Relaxed structures from a DFT study of these cases:
- interstitial C in IrSi (Pnma)
- a neutral Ir vacancy in IrSi (Pnma)
- C trapped at a vacancy of Ir in IrSi (Pnma)
- a neutral Si vacancy in IrSi (Pnma)
- C trapped at a vacancy of Si in IrSi (Pnma)
- C migration by the interstitial mechanism in IrSi (Pnma)

They can include metastable forms, forms that only their symmetry keeps from distorting, and reference structures, such as a clean host or a free molecule. Many lattices were held, and may come from another functional. Learned potentials proposed many of the starting structures, and made any amorphous part.

A perfect crystal (IrSi), loosely relaxed in r2SCAN+rVV10 with the lattice free:
{"group": "Pnma", "cell": {"a": 5.546, "b": 3.244, "c": 6.275}, "sites": [["Ir", "4c", 0.0027, 0.75, 0.2051], ["Si", "4c", 0.1816, 0.75, 0.5627]]}

A supercell (1 C, 48 Ir and 48 Si atoms), relaxed in r2SCAN:
97
Lattice="0 9.7849 6.2728 0 -9.7849 6.2728 11.097 0 6.2728" pbc="T T T"
Ir 0.019 0.864 1.308
Si 1.073 4.005 3.45
Si 1.015 0.821 3.549
Si 1.003 -2.447 3.551
Ir 2.77 -4.05 4.402
Ir 2.77 -0.844 4.401
Ir 2.779 2.446 4.412
Ir 0.002 -4.087 4.997
Ir 0.002 -0.807 4.997
Ir 5.548 -0.798 4.988
Ir 5.534 2.441 4.982
Si 3.783 -5.693 5.85
Si 3.783 0.799 5.849
Si 3.798 -2.447 5.868
Si 9.313 0.899 5.941
Si 3.795 4.066 5.867
Si 1.788 -7.33 6.635
Si 1.788 2.436 6.635
Si 1.769 -4.077 6.669
Si 1.769 -0.817 6.669
Si 7.288 -0.742 6.712
Si 7.291 2.466 6.658
Si 1.827 5.628 6.717
Ir 0.019 -5.764 7.528
Ir 0.019 0.871 7.528
Ir 5.557 4.075 7.549
Ir 5.556 -5.722 7.559
Ir 5.545 -2.446 7.567
Ir 5.556 0.828 7.559
Ir 0.019 4.027 7.58
Ir 2.798 -8.89 8.136
Ir 2.804 -5.719 8.094
Ir 2.769 -2.446 8.105
Ir 8.305 -2.446 8.075
Ir 2.804 0.825 8.094
Ir 2.798 3.996 8.136
Ir 8.33 4.047 8.118
Ir 2.729 7.338 8.084
Ir 8.329 0.887 8.153
Si 4.559 -7.335 9.016
Si 4.546 -4.077 9.009
Si 10.083 -4.113 9.007
Si 4.546 -0.816 9.01
Si 10.083 -0.78 9.008
Si 4.56 2.442 9.016
Si 10.083 2.458 9.037
Si 4.537 5.706 9.004
Si 4.537 8.97 9.003
Si 1.073 0.886 9.723
Si 6.528 -8.954 9.787
Si 6.544 -5.7 9.822
Si 1.04 -2.446 9.831
Si 6.552 -2.447 9.8
Si 6.544 0.806 9.822
Si 1.015 4.071 9.821
Si 6.529 4.061 9.787
Si 6.568 7.338 9.841
Ir 8.303 -7.332 10.705
Ir 2.765 -4.081 10.703
Ir 8.322 -4.056 10.695
Ir 2.765 -0.813 10.703
Ir 8.322 -0.838 10.696
Ir 2.779 2.446 10.684
Ir 8.303 2.439 10.705
Ir 8.315 5.535 10.695
Ir 8.315 9.143 10.694
Ir 11.093 5.483 11.244
Ir 11.093 -7.403 11.255
Ir 5.543 -4.06 11.261
Ir 5.544 -0.834 11.262
Ir 5.535 2.451 11.254
Ir 11.093 2.51 11.255
Ir 5.547 5.689 11.261
C 10.9 7.338 11.792
Si 9.321 -5.701 12.14
Si 3.77 -2.447 12.144
Si 3.795 0.826 12.139
Si 9.321 0.807 12.14
Si 8.972 7.339 12.06
Si 9.339 -2.447 12.167
Si 9.313 3.993 12.214
Si 7.291 2.426 12.93
Si 7.314 -4.075 12.961
Si 7.316 -0.819 12.963
Si 1.827 -0.737 12.989
Si 7.288 5.634 12.985
Ir 5.531 -2.447 13.845
Ir 5.557 0.818 13.822
Ir 11.035 7.338 13.837
Ir 11.079 -2.447 13.905
Ir 8.316 -2.45 14.441
Ir 8.33 0.847 14.392
Ir 8.329 4.005 14.425
Si 10.07 -4.134 15.24
Si 10.069 -0.759 15.238
Si 10.083 2.434 15.31
Ir 11.093 -0.591 17.516

A supercell (47 Ir and 48 Si atoms), relaxed in r2SCAN:
95
Lattice="0 9.7849 6.2728 0 -9.7849 6.2728 11.097 0 6.2728" pbc="T T T"
Si 0.994 -2.479 3.536
Si 0.994 4.109 3.535
Si 1.137 0.815 3.593
Ir 2.766 -4.116 4.431
Ir 2.784 -0.866 4.422
Ir 2.784 2.497 4.421
Ir 5.546 -0.825 4.989
Ir 5.546 2.457 4.989
Si 3.79 0.816 5.842
Si 3.764 -5.738 5.896
Si 3.79 -2.474 5.88
Si 3.79 4.105 5.88
Si 9.442 0.816 5.981
Si 1.766 -0.815 6.64
Si 1.767 2.446 6.64
Si 1.693 -7.36 6.722
Si 1.767 -4.076 6.674
Si 7.326 -0.804 6.684
Si 7.326 2.434 6.685
Si 1.767 5.707 6.674
Si 1.693 8.991 6.721
Ir 0.007 -2.4 7.539
Ir 0.007 0.815 7.524
Ir 0.007 4.031 7.539
Ir 5.56 -5.694 7.561
Ir 5.553 -2.439 7.569
Ir 5.608 0.815 7.556
Ir 5.553 4.07 7.57
Ir 2.698 -8.97 8.122
Ir 2.78 -5.704 8.134
Ir 8.319 -2.467 8.112
Ir 2.779 -2.433 8.114
Ir 2.8 0.815 8.097
Ir 2.779 4.065 8.114
Ir 8.319 4.099 8.112
Ir 2.78 7.336 8.134
Ir 8.466 0.814 8.177
Si 4.551 -7.319 9.011
Si 4.534 -4.071 9.013
Si 10.094 -4.101 9.005
Si 4.541 -0.808 9.016
Si 10.057 -0.815 8.953
Si 4.542 2.439 9.016
Si 10.056 2.445 8.952
Si 4.534 5.702 9.013
Si 4.551 8.949 9.011
Si 6.534 -8.969 9.803
Si 6.563 -5.706 9.813
Si 1.015 -2.417 9.798
Si 6.558 -2.447 9.81
Si 1.01 0.815 9.782
Si 6.57 0.815 9.819
Si 1.015 4.048 9.798
Si 6.558 4.078 9.81
Si 6.563 7.337 9.814
Ir 8.309 -7.423 10.707
Ir 8.319 -4.106 10.696
Ir 2.766 -4.038 10.704
Ir 2.752 -0.801 10.692
Ir 8.314 -0.841 10.696
Ir 2.752 2.431 10.692
Ir 8.314 2.472 10.695
Ir 8.319 5.736 10.696
Ir 8.309 9.055 10.707
Ir 11.093 -0.791 11.167
Ir 11.093 2.422 11.166
Ir 11.078 -7.386 11.297
Ir 5.539 -4.068 11.258
Ir 11.091 -4.135 11.255
Ir 5.53 -0.811 11.267
Ir 5.53 2.442 11.267
Ir 5.539 5.698 11.259
Ir 11.091 5.765 11.255
Si 9.327 -5.751 12.139
Si 9.337 -2.467 12.133
Si 9.309 0.816 12.121
Si 9.337 4.097 12.133
Si 9.327 7.381 12.138
Si 3.764 -2.417 12.169
Si 3.756 0.815 12.164
Si 7.314 -4.075 12.933
Si 7.314 -0.828 12.938
Si 7.314 2.458 12.938
Si 7.314 5.706 12.933
Ir 11.093 -5.71 13.831
Ir 5.56 -2.46 13.834
Ir 5.521 0.815 13.848
Ir 11.093 7.341 13.831
Ir 8.334 -2.449 14.399
Ir 8.311 0.816 14.375
Ir 8.334 4.08 14.399
Si 10.094 -4.053 15.278
Si 10.068 -0.785 15.282
Si 10.068 2.416 15.282
Ir 11.077 -0.768 17.569

A supercell (1 C, 47 Ir and 48 Si atoms), relaxed in r2SCAN:
96
Lattice="0 9.7849 6.2728 0 -9.7849 6.2728 11.097 0 6.2728" pbc="T T T"
Si 1.055 -2.515 3.575
Si 0.904 0.863 3.606
Si 1.057 4.123 3.582
Ir 2.752 -0.73 4.368
Ir 2.771 -4.272 4.452
Ir 2.761 2.393 4.453
Ir 0.002 -4.13 5.024
Ir 0.005 -0.892 4.975
Ir 5.526 -0.829 4.975
Ir 5.537 2.455 4.993
Ir -0.001 2.573 5.067
Si 9.234 0.82 5.748
Si 3.753 -2.482 5.786
Si 3.756 4.098 5.833
Si 3.732 -5.869 5.944
Si 3.817 0.803 5.887
Si 1.759 -0.862 6.611
Si 1.774 5.726 6.638
Si 1.81 -4.169 6.687
Si 7.311 -0.839 6.663
Si 1.804 2.436 6.726
Si 7.314 2.464 6.651
Si 1.779 8.973 6.763
Si 0.68 -8.034 7.19
Ir 5.552 -2.436 7.54
Ir 0.004 0.771 7.542
Ir 5.56 4.088 7.539
Ir 5.567 -5.747 7.561
Ir 0.05 -5.647 7.596
Ir 0.009 -2.464 7.578
Ir 5.573 0.79 7.562
Ir 0.02 4.124 7.603
Ir 0.04 7.299 7.584
Ir 8.378 0.821 8.032
Ir 2.695 -8.791 8.145
Ir 2.791 -2.453 8.077
Ir 8.346 -2.454 8.132
Ir 2.785 0.686 8.089
Ir 8.341 4.076 8.117
Ir 2.789 4.154 8.089
Ir 2.835 -5.776 8.202
Ir 2.807 7.252 8.178
C 10.56 0.929 8.355
Si 4.525 -4.087 8.976
Si 4.547 -0.821 9.028
Si 10.168 -0.82 8.975
Si 4.519 2.439 8.964
Si 4.547 5.685 9.023
Si 4.52 8.984 8.995
Si 4.548 -7.356 9.051
Si 10.102 -4.08 9.069
Si 10.084 2.582 9.12
Si 6.578 -8.979 9.833
Si 6.533 -5.681 9.798
Si 1.04 -2.397 9.791
Si 6.551 -2.416 9.812
Si 1.005 0.791 9.78
Si 6.593 0.831 9.777
Si 0.999 4.005 9.83
Si 6.549 4.05 9.78
Si 6.521 7.302 9.812
Ir 8.281 -7.22 10.634
Ir 2.759 2.392 10.576
Ir 8.311 -4.093 10.708
Ir 2.773 -3.949 10.695
Ir 8.331 -0.793 10.658
Ir 2.767 -0.719 10.731
Ir 8.306 2.505 10.72
Ir 8.302 5.709 10.706
Ir 8.298 8.846 10.679
Ir 5.528 -4.051 11.234
Ir 11.035 -7.47 11.288
Ir 5.54 -0.738 11.263
Ir 5.535 2.424 11.259
Ir 5.522 5.624 11.255
Ir 11.094 5.79 11.271
Si 9.335 -2.45 12.136
Si 9.353 0.827 12.118
Si 9.371 -5.715 12.163
Si 3.791 -2.37 12.173
Si 3.724 0.92 12.227
Si 9.338 4.124 12.19
Si 9.352 7.338 12.194
Si 7.306 -4.081 12.923
Si 7.312 -0.833 12.918
Si 7.276 5.728 12.941
Si 7.342 2.452 12.988
Ir 5.553 -2.445 13.83
Ir 5.549 0.821 13.853
Ir 8.317 -2.469 14.378
Ir 8.325 0.747 14.401
Ir 8.332 4.16 14.393
Si 10.052 2.435 15.228
Si 10.081 -4.045 15.316
Si 10.072 -0.834 15.286
Ir 11.084 -0.805 17.584

A supercell (1 C, 47 Ir and 48 Si atoms), relaxed in r2SCAN:
96
Lattice="0 9.7849 6.2728 0 -9.7849 6.2728 11.097 0 6.2728" pbc="T T T"
Si 0.987 -2.48 3.52
Si 0.986 4.11 3.521
Si 1.196 0.813 3.593
Ir 2.764 -4.107 4.437
Ir 2.797 -0.94 4.414
Ir 2.798 2.57 4.415
Ir 0.02 -0.782 4.885
Ir 0.021 2.408 4.885
Ir 0.012 -7.271 5.042
Ir 5.547 -0.854 4.981
Ir 5.547 2.485 4.981
Si 3.718 0.815 5.797
Si 3.785 -5.694 5.931
Si 3.804 -2.489 5.898
Si 3.804 4.119 5.899
Si 9.67 0.814 6.068
Si 1.754 -4.067 6.645
Si 1.754 5.696 6.646
Si 1.746 -7.318 6.74
Si 1.764 -0.826 6.651
Si 7.238 -0.799 6.715
Si 7.238 2.429 6.715
Si 1.765 2.455 6.652
Si 1.747 8.946 6.74
Ir 0.025 -5.622 7.54
Ir 0.011 -2.394 7.548
Ir 0.011 4.023 7.548
Ir 0.025 7.25 7.54
Ir 5.59 -5.683 7.577
Ir 5.57 -2.498 7.562
Ir 5.396 0.815 7.559
Ir 5.57 4.126 7.562
C 10.133 0.814 7.981
Ir 2.736 -8.97 8.105
Ir 2.806 -5.636 8.148
Ir 2.79 -2.488 8.116
Ir 8.341 -2.424 8.122
Ir 2.695 0.814 8.11
Ir 2.79 4.118 8.117
Ir 8.342 4.053 8.122
Ir 2.807 7.265 8.148
Ir 8.079 0.815 8.209
Si 10.134 -0.815 8.909
Si 10.135 2.444 8.909
Si 4.556 -7.317 8.997
Si 10.069 -4.107 9.012
Si 4.504 -0.845 8.996
Si 4.504 2.474 8.997
Si 4.556 8.947 8.996
Si 4.558 -4.087 9.052
Si 4.558 5.716 9.052
Si 6.533 -8.97 9.823
Si 6.592 -5.713 9.836
Si 1.028 -2.463 9.775
Si 6.575 -2.464 9.786
Si 1.027 4.092 9.777
Si 6.575 4.093 9.786
Si 6.592 7.342 9.838
Si 1.015 0.814 9.872
Si 6.414 0.814 9.879
Ir 8.317 -4.065 10.705
Ir 2.764 -4.05 10.71
Ir 2.758 -0.913 10.702
Ir 8.32 -0.89 10.702
Ir 2.757 2.541 10.702
Ir 8.321 2.519 10.701
Ir 8.317 5.693 10.705
Ir 8.34 -7.48 10.792
Ir 8.34 9.11 10.793
Ir 11.077 -4.119 11.246
Ir 11.077 5.752 11.246
Ir 5.552 -4.062 11.274
Ir 0.012 -0.887 11.315
Ir 5.531 -0.915 11.259
Ir 5.531 2.543 11.259
Ir 5.552 5.69 11.274
Si 9.357 -2.443 12.148
Si 3.751 0.814 12.094
Si 9.308 0.814 12.092
Si 9.359 4.072 12.147
Si 9.308 -5.738 12.153
Si 3.786 -2.462 12.204
Si 9.306 7.367 12.154
Si 7.305 -0.809 12.927
Si 7.305 2.438 12.926
Si 7.349 -4.061 12.965
Si 7.35 5.689 12.965
Ir 5.52 0.816 13.81
Ir 11.059 0.814 13.82
Ir 5.59 -2.474 13.851
Ir 8.354 -2.384 14.433
Ir 8.29 0.815 14.391
Ir 8.354 4.012 14.432
Si 10.069 -4.048 15.285
Si 10.068 -0.766 15.319
Si 10.069 2.395 15.319

A supercell (48 Ir and 47 Si atoms), relaxed in r2SCAN:
95
Lattice="0 9.7849 6.2728 0 -9.7849 6.2728 11.097 0 6.2728" pbc="T T T"
Ir 0.003 0.944 1.312
Si 1.034 -2.389 3.511
Si 0.99 0.917 3.549
Ir 2.755 -4.077 4.433
Ir 2.762 -0.757 4.417
Ir 2.744 2.353 4.479
Ir 5.541 -0.793 4.987
Ir 5.542 2.478 4.98
Si 3.723 4.078 5.847
Si 3.791 -5.708 5.884
Si 3.775 -2.437 5.856
Si 3.808 0.818 5.896
Si 9.331 0.788 5.89
Si 1.738 -7.311 6.637
Si 1.739 -4.106 6.638
Si 7.314 2.458 6.641
Si 1.77 -0.861 6.689
Si 7.313 -0.804 6.69
Si 1.755 2.466 6.692
Si 1.754 5.689 6.69
Ir 5.543 4.078 7.546
Ir 5.593 -5.708 7.565
Ir 0.003 -2.575 7.584
Ir 5.559 -2.505 7.556
Ir 0.018 0.752 7.564
Ir 5.561 0.83 7.572
Ir 0.017 4.077 7.591
Ir 0.018 7.403 7.563
Ir 2.784 -8.865 8.125
Ir 2.799 -5.709 8.076
Ir 2.784 -2.548 8.124
Ir 8.34 -2.451 8.095
Ir 2.787 0.804 8.119
Ir 8.335 0.876 8.124
Ir 2.772 4.079 8.145
Ir 8.33 4.077 8.087
Ir 2.787 7.35 8.119
Si 4.511 -7.309 9.042
Si 4.511 -4.107 9.04
Si 10.108 -4.042 8.993
Si 4.538 -0.844 8.991
Si 10.087 -0.753 8.998
Si 4.523 2.455 9.009
Si 4.523 5.7 9.01
Si 4.538 8.998 8.99
Si 10.142 2.577 9.078
Si 6.557 -8.957 9.797
Si 6.602 -5.708 9.808
Si 0.989 -2.549 9.821
Si 6.558 -2.458 9.796
Si 1.034 0.757 9.784
Si 6.551 0.819 9.818
Si 6.538 4.077 9.775
Si 6.552 7.335 9.818
Si 0.965 4.077 9.856
Ir 8.322 -7.397 10.678
Ir 8.322 -4.017 10.678
Ir 2.762 -0.874 10.691
Ir 8.313 -0.796 10.693
Ir 2.755 2.445 10.704
Ir 8.288 2.485 10.689
Ir 8.288 5.669 10.689
Ir 8.313 8.95 10.693
Ir 2.745 -3.98 10.751
Ir 11.08 -7.457 11.219
Ir 11.08 -3.958 11.22
Ir 5.526 2.464 11.25
Ir 5.542 -4.107 11.252
Ir 5.541 -0.839 11.259
Ir 11.089 -0.793 11.256
Ir 11.041 2.512 11.321
Ir 11.04 5.642 11.32
Ir 5.526 5.69 11.25
Si 9.342 -5.707 12.066
Si 3.776 0.807 12.13
Si 9.356 0.852 12.124
Si 9.356 7.303 12.124
Si 3.808 -2.448 12.17
Si 9.331 -2.419 12.163
Si 9.348 4.077 12.174
Si 7.314 -4.088 12.913
Si 7.318 2.456 12.937
Si 7.316 5.699 12.938
Si 1.77 -0.769 12.963
Si 7.313 -0.826 12.963
Ir 11.09 -5.708 13.712
Ir 5.562 -2.461 13.845
Ir 5.559 0.875 13.83
Ir 8.335 -2.507 14.397
Ir 8.339 0.821 14.368
Ir 8.361 4.077 14.403
Si 10.139 -4.206 15.348
Si 10.088 -0.877 15.271
Si 10.108 2.412 15.265
Ir 11.089 -0.839 17.529

A supercell (1 C, 48 Ir and 47 Si atoms), relaxed in r2SCAN:
96
Lattice="0 9.7849 6.2728 0 -9.7849 6.2728 11.097 0 6.2728" pbc="T T T"
Si 1.021 -2.424 3.504
Si 0.938 0.861 3.607
C 1.776 3.979 3.878
Ir 2.754 -4.075 4.444
Ir 2.757 -0.815 4.444
Ir 2.808 2.279 4.397
Ir 0.184 2.933 4.77
Ir 0.006 -7.47 4.95
Ir 5.549 -0.829 4.998
Ir 5.556 2.364 4.966
Si 3.777 4.055 5.822
Si 3.779 -5.714 5.891
Si 3.767 -2.444 5.893
Si 3.815 0.744 5.938
Si 9.326 0.793 5.884
Si 1.773 2.435 6.646
Si 7.307 2.461 6.645
Si 1.765 -7.331 6.699
Si 1.783 -4.114 6.693
Si 1.714 -0.829 6.694
Si 7.33 -0.791 6.703
Si 1.752 5.723 6.707
Ir 0.006 -2.608 7.55
Ir 0.015 0.913 7.468
Ir 0.017 4.043 7.548
Ir 5.543 4.09 7.539
Ir 5.527 -5.708 7.568
Ir 5.551 -2.439 7.571
Ir 5.567 0.835 7.587
Ir 11.089 0.894 7.588
Ir 0.011 7.436 7.575
Ir 2.769 -9.001 8.125
Ir 8.331 -2.464 8.109
Ir 2.775 -2.431 8.119
Ir 2.781 0.812 8.135
Ir 8.335 0.901 8.145
Ir 2.773 4.049 8.108
Ir 8.319 4.086 8.098
Ir 2.786 7.379 8.129
Ir 2.736 -5.746 8.271
Si 4.577 -7.387 8.983
Si 4.515 -4.072 9.003
Si 10.114 -4.06 8.979
Si 4.55 -0.808 9.024
Si 10.073 -0.763 9.02
Si 4.548 2.459 9.026
Si 10.123 2.562 8.985
Si 4.505 5.702 9.011
Si 4.536 8.963 9.022
Si 6.586 -9.015 9.78
Si 6.539 -5.724 9.829
Si 0.978 -2.475 9.76
Si 6.546 -2.449 9.793
Si 1.019 0.773 9.759
Si 6.59 0.821 9.844
Si 0.986 4.055 9.835
Si 6.541 4.11 9.801
Si 6.557 7.337 9.794
Ir 8.324 -7.384 10.686
Ir 8.291 -4.066 10.673
Ir 2.653 -4.006 10.677
Ir 8.314 -0.861 10.683
Ir 2.774 -0.849 10.698
Ir 2.793 2.432 10.732
Ir 8.411 2.553 10.716
Ir 8.271 5.735 10.692
Ir 8.319 8.944 10.677
Ir 5.484 -4.063 11.247
Ir 11.085 -4.008 11.204
Ir 11.066 -0.891 11.29
Ir 5.554 -0.832 11.267
Ir 5.593 2.466 11.258
Ir 5.514 5.739 11.267
Ir 11.004 5.81 11.335
Si 9.339 -5.713 12.076
Si 9.343 0.833 12.07
Si 9.319 -2.48 12.154
Si 3.788 -2.43 12.18
Si 3.79 0.797 12.156
Si 9.351 4.142 12.175
Si 9.319 7.352 12.167
Si 7.29 -4.098 12.895
Si 1.748 -0.79 12.922
Si 7.348 -0.845 12.949
Si 7.346 2.463 12.946
Si 7.285 5.716 12.944
Ir 11.085 -5.675 13.689
Ir 5.561 -2.468 13.839
Ir 5.574 0.772 13.821
Ir 8.336 -2.534 14.379
Ir 8.352 0.814 14.36
Ir 8.32 4.105 14.402
Si 10.091 -0.842 15.183
Si 10.095 -4.172 15.338
Si 10.075 2.445 15.28
Ir 11.083 -0.849 17.485

A supercell (1 C, 48 Ir and 47 Si atoms), relaxed in r2SCAN:
96
Lattice="0 9.7849 6.2728 0 -9.7849 6.2728 11.097 0 6.2728" pbc="T T T"
Ir 0.009 0.883 1.285
Si 1.027 -2.45 3.477
Si 0.986 0.837 3.578
C 1.375 4.087 3.765
Ir 2.767 -0.894 4.439
Ir 2.765 2.604 4.433
Ir 2.771 -4.101 4.466
Ir 0.047 2.632 4.888
Ir 0.067 5.479 4.861
Ir 0.001 -0.877 4.966
Ir 5.543 -0.833 4.981
Ir 5.529 2.387 4.987
Si 3.749 0.813 5.83
Si 3.76 -5.707 5.94
Si 3.783 -2.471 5.907
Si 9.328 0.807 5.883
Si 3.857 4.078 5.948
Si 1.738 -7.325 6.692
Si 1.73 -4.09 6.689
Si 1.755 -0.845 6.686
Si 7.322 -0.807 6.657
Si 7.311 2.436 6.654
Si 1.775 2.475 6.678
Si 1.775 5.68 6.675
Ir 0.019 0.877 7.491
Ir 0.009 4.077 7.545
Ir 0.018 7.265 7.481
Ir 5.506 -5.708 7.591
Ir 0.007 -2.505 7.559
Ir 5.553 -2.427 7.566
Ir 5.548 0.818 7.56
Ir 5.572 4.074 7.579
Ir 8.343 -2.431 8.095
Ir 2.775 0.822 8.095
Ir 8.339 0.834 8.115
Ir 8.318 4.073 8.099
Ir 2.774 7.329 8.098
Ir 2.775 -8.95 8.179
Ir 2.653 -5.699 8.244
Ir 2.773 -2.475 8.181
Ir 2.792 4.08 8.164
Si 4.539 -7.347 9.017
Si 4.547 -4.066 9.019
Si 10.068 -4.081 8.996
Si 4.522 -0.801 9.014
Si 10.112 -0.815 8.961
Si 4.539 2.441 9.029
Si 10.109 2.516 8.99
Si 4.543 5.712 9.029
Si 4.524 8.953 9.016
Si 6.559 -9.002 9.789
Si 6.563 -2.412 9.79
Si 1.03 0.818 9.751
Si 6.566 0.823 9.803
Si 0.971 4.078 9.835
Si 6.561 4.075 9.819
Si 6.571 7.331 9.806
Si 6.541 -5.708 9.851
Si 0.977 -2.471 9.858
Ir 8.299 -7.39 10.68
Ir 2.78 -4.221 10.713
Ir 8.303 -4.026 10.681
Ir 8.33 -0.811 10.677
Ir 2.765 -0.744 10.712
Ir 2.769 2.47 10.739
Ir 8.337 2.465 10.688
Ir 8.349 5.681 10.691
Ir 8.328 8.975 10.676
Ir 11.08 -7.425 11.207
Ir 11.08 -3.99 11.209
Ir 5.538 -4.016 11.261
Ir 5.543 -0.798 11.254
Ir 5.552 2.447 11.274
Ir 5.558 5.705 11.274
Si 9.304 -5.709 12.069
Si 3.755 -2.441 12.11
Si 9.364 0.834 12.095
Si 9.361 7.324 12.09
Si 9.328 -2.433 12.153
Si 3.781 0.836 12.177
Si 9.32 4.073 12.164
Si 7.315 -4.068 12.931
Si 7.323 -0.822 12.931
Si 7.319 2.435 12.944
Si 7.325 5.717 12.946
Si 1.751 -0.79 12.96
Ir 11.045 -5.717 13.67
Ir 5.55 -2.449 13.835
Ir 5.552 0.797 13.839
Ir 8.339 -2.463 14.39
Ir 8.342 0.805 14.368
Ir 8.303 4.073 14.399
Si 10.11 -0.815 15.241
Si 10.109 -4.152 15.25
Si 10.07 2.448 15.269
Ir 11.095 -0.746 17.517

A supercell (1 C, 48 Ir and 47 Si atoms), relaxed in r2SCAN:
96
Lattice="0 9.7849 6.2728 0 -9.7849 6.2728 11.097 0 6.2728" pbc="T T T"
Ir -0.001 0.758 1.262
C 0.712 4.078 3.347
Si 1.016 -2.49 3.541
Si 0.979 0.83 3.539
Ir 2.764 -0.807 4.443
Ir 2.775 -4.101 4.469
Ir 2.801 2.361 4.456
Ir 0.07 2.643 4.807
Ir 0.069 5.513 4.81
Ir 0 -0.85 4.949
Ir 5.549 -0.819 4.986
Ir 5.569 2.435 4.993
Si 3.777 4.076 5.824
Si 3.77 -2.439 5.891
Si 3.809 0.806 5.889
Si 9.327 0.814 5.854
Si 3.729 -5.708 5.959
Si 7.332 -0.847 6.647
Si 1.774 2.472 6.625
Si 1.775 5.68 6.627
Si 1.753 -7.359 6.728
Si 1.753 -4.057 6.727
Si 1.751 -0.781 6.668
Si 7.32 2.431 6.689
Ir 0 -2.392 7.535
Ir 0.015 0.933 7.489
Ir 0.004 4.075 7.535
Ir 0.015 7.222 7.489
Ir 5.472 -5.708 7.601
Ir 5.558 -2.445 7.557
Ir 5.558 0.793 7.576
Ir 5.547 4.076 7.555
Ir 2.771 -9.027 8.145
Ir 8.342 -2.475 8.111
Ir 2.771 -2.39 8.145
Ir 2.779 0.847 8.14
Ir 8.328 0.763 8.109
Ir 2.782 4.075 8.12
Ir 8.315 4.079 8.116
Ir 2.779 7.307 8.14
Ir 2.628 -5.708 8.282
Si 10.064 2.4 8.944
Si 4.508 -7.359 9.023
Si 4.508 -4.058 9.023
Si 10.078 -4.105 9.026
Si 10.107 -0.875 8.979
Si 4.537 -0.817 9.027
Si 4.539 2.446 9.015
Si 4.539 5.707 9.014
Si 4.537 8.97 9.027
Si 6.571 -8.97 9.805
Si 6.535 -5.709 9.819
Si 0.98 -2.462 9.812
Si 6.571 -2.447 9.805
Si 6.565 0.826 9.819
Si 1.015 0.858 9.813
Si 1.029 4.076 9.791
Si 6.537 4.077 9.788
Si 6.565 7.327 9.818
Ir 8.324 -7.311 10.702
Ir 8.324 -4.106 10.701
Ir 2.801 -3.994 10.73
Ir 2.764 -0.822 10.715
Ir 8.329 -0.809 10.682
Ir 2.775 2.469 10.742
Ir 8.331 2.487 10.668
Ir 8.331 5.666 10.669
Ir 8.329 8.961 10.682
Ir 0.001 -0.782 11.221
Ir 11.094 -7.286 11.272
Ir 5.569 -4.067 11.265
Ir 11.094 -4.13 11.27
Ir 5.549 -0.813 11.259
Ir 5.541 2.473 11.265
Ir 5.54 5.68 11.265
Si 9.327 -2.447 12.127
Si 9.364 0.853 12.087
Si 9.337 4.076 12.143
Si 9.364 7.3 12.088
Si 9.329 -5.708 12.178
Si 3.808 -2.437 12.16
Si 3.77 0.808 12.164
Si 1.751 -0.851 12.94
Si 7.332 -0.785 12.92
Si 7.309 2.45 12.924
Si 7.308 5.703 12.924
Si 7.319 -4.062 12.959
Ir 5.558 -2.425 13.848
Ir 5.559 0.812 13.83
Ir 11.079 -5.706 13.881
Ir 8.328 -2.397 14.381
Ir 8.342 0.843 14.383
Ir 8.294 4.077 14.381
Si 10.065 -4.031 15.22
Si 10.108 -0.757 15.251
Si 10.077 2.473 15.3
